Relaxed point defects in MnCoSc (P4122)

Each is one defect in a periodic cell, named by the atoms that it adds and removes. Nearby atoms may have rearranged, and its site needn't be the most stable one. Unless it was free, the lattice is the bulk crystal's, which may come from another functional.

One Sc vacancy (Co16Mn16Sc15, net moment 63.8 μB), relaxed in r2SCAN:
47
Lattice="5.0391 5.0391 -7.1191 5.0391 -5.0391 -7.1191 -5.0391 -5.0391 -7.1191" pbc="T T T"
Co 2.538 -6.329 -17.792
Sc 3.904 -3.778 -16.99
Co 1.325 -7.547 -16
Mn 1.405 -5.037 -15.981
Co 1.351 -2.502 -16.04
Co 6.368 -2.486 -15.969
Sc 3.769 -6.284 -15.09
Sc 3.763 -1.276 -15.128
Mn 5.037 -3.692 -14.255
Co 2.537 -3.688 -14.216
Sc 6.305 -1.264 -13.356
Sc 1.261 -1.135 -13.266
Sc 1.242 -6.592 -13.148
Mn 3.693 -5.042 -12.47
Co 3.728 -2.509 -12.467
Mn 3.699 -0.015 -12.487
Mn 8.672 -0.009 -12.499
Sc 1.262 -3.787 -11.636
Sc 6.291 1.262 -11.502
Co -2.509 -6.351 -10.671
Co 2.538 -6.326 -10.684
Mn 5.059 -1.333 -10.679
Mn -0.015 -6.379 -10.65
Mn -0.009 -1.406 -10.639
Co 2.557 -1.419 -10.641
Sc 3.487 1.242 -9.989
Sc -1.264 -3.773 -9.782
Sc 3.784 -3.758 -9.813
Mn -3.692 -5.041 -8.882
Mn 1.362 -5.026 -8.911
Co 1.319 -2.533 -8.904
Mn 1.348 -0.068 -8.816
Sc 3.799 -1.24 -8.009
Sc 3.794 3.769 -8.047
Co -2.486 -3.71 -7.168
Mn 4.971 -3.691 -7.202
Mn 5.041 1.405 -7.156
Mn 0.013 -3.677 -7.107
Co 2.506 -3.72 -7.114
Co 2.531 1.325 -7.137
Sc 1.281 -1.256 -6.205
Co 3.62 -2.482 -5.377
Co -1.287 -2.501 -5.334
Mn 3.707 0.02 -5.339
Co 3.749 2.538 -5.345
Sc 1.282 1.282 -4.449
Mn -0.003 -1.346 -3.548

One Mn vacancy (Co16Mn15Sc16, net moment 58.2 μB), relaxed in r2SCAN:
47
Lattice="5.0391 5.0391 -7.1191 5.0391 -5.0391 -7.1191 -5.0391 -5.0391 -7.1191" pbc="T T T"
Co 2.537 -6.344 -17.807
Sc 3.786 -3.779 -16.932
Co 1.425 -7.545 -15.965
Mn 1.372 -5.021 -16.01
Co 1.31 -2.499 -16.004
Co 6.343 -2.535 -16.035
Sc 3.78 -6.291 -15.121
Sc 3.778 -1.281 -15.137
Co 2.527 -3.719 -14.229
Mn 5.039 -3.693 -14.238
Sc 1.259 -6.32 -13.39
Sc 1.296 -1.318 -13.328
Sc 6.301 -1.281 -13.339
Mn 3.681 -5.04 -12.454
Mn 3.687 -0.024 -12.456
Mn 8.74 0.007 -12.479
Co 3.735 -2.535 -12.442
Sc 1.279 -3.794 -11.554
Sc 1.257 1.255 -11.608
Sc 6.291 1.266 -11.573
Sc 6.293 -3.779 -11.545
Mn 0.001 -6.401 -10.713
Co 2.502 -6.367 -10.691
Mn 0.025 -1.337 -10.696
Co 2.537 -1.328 -10.666
Mn 5.038 -1.362 -10.644
Sc -1.252 -3.773 -9.785
Sc 3.76 1.245 -9.803
Sc 3.782 -3.784 -9.75
Mn 1.352 -5.063 -8.901
Mn -3.701 -5.032 -8.878
Co 1.33 -2.524 -8.884
Mn 1.358 -0.001 -8.903
Sc 3.78 -1.281 -7.968
Sc 3.743 3.721 -8.029
Co -2.495 -3.688 -7.124
Mn 0 -3.717 -7.119
Co 2.495 -3.688 -7.115
Co 2.513 1.32 -7.129
Mn 5.039 1.346 -7.119
Sc 1.259 -1.252 -6.236
Co -1.33 -2.524 -5.354
Co 3.614 -2.506 -5.393
Co 3.73 2.541 -5.353
Mn 3.667 0.018 -5.347
Co 2.502 -1.305 -3.55
Mn -0.025 -1.337 -3.542

One Co vacancy (Co15Mn16Sc16, net moment 59.9 μB), relaxed in r2SCAN:
47
Lattice="5.0391 5.0391 -7.1191 5.0391 -5.0391 -7.1191 -5.0391 -5.0391 -7.1191" pbc="T T T"
Co 2.517 -6.367 -17.782
Sc 3.788 -3.799 -16.907
Co 1.371 -7.502 -16.08
Mn 1.361 -5.021 -16.008
Co 1.322 -2.506 -16.011
Co 6.34 -2.53 -16.02
Sc 3.817 -1.349 -15.152
Sc 3.782 -6.286 -15.097
Sc 8.811 -1.266 -15.133
Co 2.52 -3.72 -14.238
Mn 5.053 -3.703 -14.22
Sc 1.257 -6.286 -13.379
Sc 1.222 -1.349 -13.325
Sc 6.306 -1.266 -13.343
Mn 3.678 -5.021 -12.469
Co 3.717 -2.506 -12.465
Mn 8.761 -0.014 -12.465
Mn 3.696 0.006 -12.441
Sc 1.252 -3.799 -11.569
Sc 1.24 1.237 -11.536
Sc 6.33 1.258 -11.543
Co -2.507 -6.356 -10.674
Mn 0.003 -6.405 -10.699
Co 2.522 -6.367 -10.694
Mn -0.003 -1.365 -10.658
Co 2.507 -1.317 -10.683
Mn 5.023 -1.335 -10.683
Sc -1.24 -3.802 -9.821
Sc 3.748 -3.781 -9.814
Sc 3.757 1.271 -9.795
Mn 1.317 -5.053 -8.892
Mn -3.696 -5.033 -8.916
Co 1.304 -2.524 -8.894
Mn 1.341 -0.009 -8.894
Sc 3.763 -1.26 -8.012
Mn 4.974 -3.674 -7.164
Mn 0.065 -3.674 -7.074
Co 2.52 -3.735 -7.119
Co 2.52 1.313 -7.119
Mn 5.025 1.336 -7.137
Sc 1.276 -1.26 -6.226
Co -1.371 -2.463 -5.278
Co 3.735 -2.524 -5.344
Mn 3.698 -0.009 -5.345
Co 3.738 2.509 -5.337
Sc 1.282 1.271 -4.444
Mn 0.016 -1.335 -3.555
